Relaxed structures: Fm-3m Co2MnGe(100) on P-6m2 TaN(10-10)

1 cell of Co2MnGe(100) on 2 of TaN(10-10), with [01-1] along [1-213]; the film is strained by +3.4% and +1.6% in the plane and −2.8% along its normal. The learned potential PET-MAD placed the film on the substrate, for up to three pairs of terminations. DFT then relaxed up to 6 Å on each side of the interface, with the rest of the substrate held and the rest of the film rigid, and the same atoms of each slab alone.

The interface (10 Co, 5 Ge, 5 Mn, 10 N and 10 Ta atoms), relaxed in r2SCAN+rVV10:
40
Lattice="2.8808 2.9305 0 -2.8808 2.9305 0 0 0 38.4" pbc="T T F"
Ta 0.001 0.002 6.68
Ta 0.001 2.932 6.68
N -1.442 1.467 7.515
N 1.439 1.467 7.515
Ta 0.002 1.466 9.198
Ta 0.002 4.396 9.198
N -1.443 2.929 10.049
N 1.438 2.929 10.049
Ta 0 0 11.732
Ta 0 2.93 11.732
N -1.44 1.465 12.578
N 1.44 1.465 12.578
Ta 0 1.466 14.277
Ta -0.001 4.396 14.277
N -1.44 2.931 15.118
N 1.438 2.931 15.118
Ta -0.001 0.001 16.846
Ta -0.001 2.931 16.838
N -1.442 1.467 17.451
N 1.439 1.467 17.451
Co 1.431 1.473 19.292
Co 1.432 4.402 19.292
Ge -0.009 2.938 20.591
Mn 2.872 2.938 20.59
Co 1.431 1.474 21.956
Co 1.431 4.404 21.956
Mn -0.01 2.94 23.345
Ge 2.871 2.939 23.359
Co 1.43 1.474 24.733
Co 1.43 4.405 24.733
Ge -0.01 2.94 26.111
Mn 2.87 2.94 26.111
Co 1.43 1.474 27.489
Co 1.43 4.405 27.489
Mn -0.01 2.94 28.867
Ge 2.87 2.94 28.867
Co 1.43 1.474 30.245
Co 1.43 4.405 30.245
Ge -0.01 2.94 31.624
Mn 2.87 2.94 31.624

The strained slab of Fm-3m Co2MnGe(100) alone (10 Co, 5 Ge and 5 Mn atoms), relaxed in r2SCAN+rVV10:
20
Lattice="2.8808 2.9305 0 -2.8808 2.9305 0 0 0 25.6" pbc="T T F"
Co 1.42 1.488 6.465
Co 1.419 4.415 6.465
Ge -0.022 2.951 7.947
Mn -0.021 0.021 7.971
Co 1.419 1.487 9.344
Co 1.419 4.416 9.344
Ge -0.021 0.021 10.727
Mn -0.021 2.952 10.722
Co -1.461 1.486 12.111
Co 1.419 1.486 12.111
Mn -0.021 0.021 13.489
Ge -0.021 2.951 13.489
Co -1.461 1.486 14.867
Co 1.419 1.486 14.867
Ge -0.021 0.021 16.246
Mn -0.021 2.951 16.246
Co -1.461 1.486 17.624
Co 1.419 1.486 17.624
Mn -0.021 0.021 19.002
Ge -0.021 2.951 19.002

The interface (10 Co, 5 Ge, 5 Mn, 10 N and 10 Ta atoms), relaxed in r2SCAN+rVV10:
40
Lattice="2.8808 2.9305 0 -2.8808 2.9305 0 0 0 38.4" pbc="T T F"
Ta 0.001 0.002 6.637
Ta 0.001 2.932 6.637
N -1.442 1.467 7.472
N 1.439 1.467 7.472
Ta 0.002 1.466 9.155
Ta 0.002 4.396 9.155
N -1.443 2.929 10.006
N 1.438 2.929 10.006
Ta 0 0 11.689
Ta 0 2.93 11.689
N -1.44 1.465 12.535
N 1.44 1.465 12.535
Ta 0 1.465 14.228
Ta 0 4.396 14.228
N -1.441 2.928 15.078
N 1.44 2.933 15.078
Ta -0.001 0 16.777
Ta 0 2.93 16.777
N 1.44 1.465 17.414
N -1.441 1.466 17.48
Mn 1.44 1.469 19.371
Ge -1.442 1.467 19.487
Co -0.002 0.002 20.729
Co -0.001 2.933 20.729
Mn -1.442 1.467 22.186
Ge 1.438 1.467 22.172
Co -0.002 2.933 23.544
Co 2.878 2.932 23.544
Mn 1.438 1.467 24.933
Ge 1.438 4.398 24.933
Co -0.003 2.933 26.312
Co 2.878 2.933 26.312
Ge 1.438 1.467 27.69
Mn 1.438 4.398 27.69
Co -0.003 2.933 29.068
Co 2.878 2.933 29.068
Mn 1.438 1.467 30.446
Ge 1.438 4.398 30.446
Co -0.003 2.933 31.825
Co 2.878 2.933 31.825

The strained slab of Fm-3m Co2MnGe(100) alone (10 Co, 5 Ge and 5 Mn atoms), relaxed in r2SCAN+rVV10:
20
Lattice="2.8808 2.9305 0 -2.8808 2.9305 0 0 0 25.6" pbc="T T F"
Mn 1.425 1.475 6.49
Ge 1.424 4.405 6.65
Co -0.016 2.939 7.92
Co 2.865 2.94 7.92
Ge 1.425 1.474 9.346
Mn 1.425 4.405 9.348
Co -0.016 2.939 10.728
Co 2.865 2.94 10.728
Mn 1.425 1.474 12.111
Ge 1.425 4.405 12.111
Co -0.016 2.939 13.489
Co 2.865 2.939 13.489
Ge 1.425 1.474 14.867
Mn 1.425 4.405 14.867
Co -0.016 2.939 16.246
Co 2.865 2.939 16.246
Mn 1.425 1.474 17.624
Ge 1.425 4.405 17.624
Co -0.016 2.939 19.002
Co 2.865 2.939 19.002
